Relaxed crystal structures

CoCl2·2H2O (Immm), relaxed in PBE:
{"group": "Immm", "cell": {"a": 3.605, "b": 8.106, "c": 8.312}, "sites": [["Co", "2a", 0, 0, 0], ["O", "4i", 0, 0, 0.2422], ["H", "8l", 0, 0.0984, 0.3119], ["Cl", "4h", 0, 0.2874, 0.5]]}

VCl2·2H2O (C2/m), relaxed in PBE:
{"group": "C2/m", "cell": {"a": 8.553, "b": 8.27, "c": 3.528, "beta": 103.64}, "sites": [["V", "2a", 0, 0, 0], ["O", "4i", 0.2574, 0, 0.1327], ["H", "8j", 0.1849, 0.4055, 0.7337], ["Cl", "4h", 0, 0.2118, 0.5]]}

MoOCl3 (P42nm), relaxed in PBE:
{"group": "P4_2nm", "cell": {"a": 11.958, "c": 4.036}, "sites": [["Mo", "4c", 0.1095, 0.1095, 0.07], ["O", "4c", 0.1027, 0.1027, 0.4911], ["Cl", "4c", 0.4042, 0.4042, 0.4701], ["Cl", "8d", 0.2974, 0.0991, 0.9773]]}

MoCl3·H2O (P-1), relaxed in PBE:
{"group": "P-1", "cell": {"a": 6.655, "b": 8.629, "c": 6.481, "alpha": 66.62, "beta": 84.79, "gamma": 57.12}, "sites": [["Mo", "2i", -0.0094, 0.0037, 0.2056], ["O", "2i", 0.3792, 0.8639, 0.2685], ["Cl", "2i", 0.5569, 0.158, 0.1826], ["Cl", "2i", 0.9403, 0.2731, 0.8602], ["Cl", "2i", 0.9568, 0.2223, 0.3857], ["H", "2i", 0.4509, 0.8265, 0.14], ["H", "2i", 0.4305, 0.9499, 0.2764]]}

MoCl3·H2O (P-1), relaxed in PBE:
{"group": "P-1", "cell": {"a": 6.618, "b": 8.588, "c": 7.21, "alpha": 64.41, "beta": 86.33, "gamma": 57.33}, "sites": [["Mo", "2i", -0.0157, 0.0056, 0.2462], ["O", "2i", 0.3825, 0.8612, 0.2786], ["Cl", "2i", 0.5489, 0.1617, 0.1752], ["Cl", "2i", 0.9377, 0.245, 0.8763], ["Cl", "2i", 0.9463, 0.2378, 0.3801], ["H", "2i", 0.4396, 0.8199, 0.1675], ["H", "2i", 0.4405, 0.9495, 0.2683]]}

FeOCl (Pmmn), relaxed in PBE:
{"group": "Pmmn", "origin": 1, "cell": {"a": 3.694, "b": 3.378, "c": 8.907}, "sites": [["Fe", "2b", 0, 0.5, 0.1065], ["O", "2a", 0, 0, 0.9548], ["Cl", "2a", 0, 0, 0.2931]]}

FeOCl·H2O (P21), relaxed in PBE:
{"group": "P2_1", "cell": {"a": 5.376, "b": 5.724, "c": 6.408, "beta": 93.37}, "sites": [["Fe", "2a", 0.1497, 0.31, 0.0554], ["O", "2a", 0.1051, -0.0023, 0.0327], ["Cl", "2a", 0.2971, 0.4149, 0.3712], ["O", "2a", 0.4224, 0.3899, 0.8646], ["H", "2a", 0.6055, 0.4084, 0.9044], ["H", "2a", 0.4007, 0.3671, 0.7126]]}

RuOCl2 (Immm), relaxed in PBE:
{"group": "Immm", "cell": {"a": 3.677, "b": 3.574, "c": 13.397}, "sites": [["Ru", "2a", 0, 0, 0], ["O", "2b", 0.5, 0, 0], ["Cl", "4j", 0, 0.5, 0.1203]]}

Fe2O2(OH)Cl·H2O (P21), relaxed in PBE:
{"group": "P2_1", "cell": {"a": 5.32, "b": 5.696, "c": 9.563, "beta": 98.14}, "sites": [["Fe", "2a", 0.0999, 0.311, 0.2023], ["Fe", "2a", 0.2245, 0.3055, 0.8684], ["Cl", "2a", 0.2834, 0.4142, 0.4156], ["O", "2a", 0.4832, 0.3892, 0.7457], ["O", "2a", 0.3306, 0.3774, 0.0649], ["O", "2a", 0.0424, -0.0044, 0.19], ["O", "2a", 0.1749, -0.007, 0.8517], ["H", "2a", 0.5157, 0.3949, 0.1012], ["H", "2a", 0.6749, 0.4095, 0.7705], ["H", "2a", 0.4415, 0.3701, 0.6427]]}

FeOCl·2H2O (P21), relaxed in PBE:
{"group": "P2_1", "cell": {"a": 7.38, "b": 5.865, "c": 7.368, "beta": 114.44}, "sites": [["Fe", "2a", 0.1211, 0.304, 0.9858], ["O", "2a", -0.0166, 0.0499, 0.9578], ["Cl", "2a", 0.4317, 0.2261, 0.2232], ["O", "2a", 0.1188, 0.3843, 0.7174], ["O", "2a", 0.238, 0.0729, 0.5214], ["H", "2a", 0.1667, 0.2713, 0.6453], ["H", "2a", 0.9869, 0.4442, 0.6224], ["H", "2a", 0.2987, 0.1339, 0.4343], ["H", "2a", 0.3407, -0.0317, 0.6127]]}
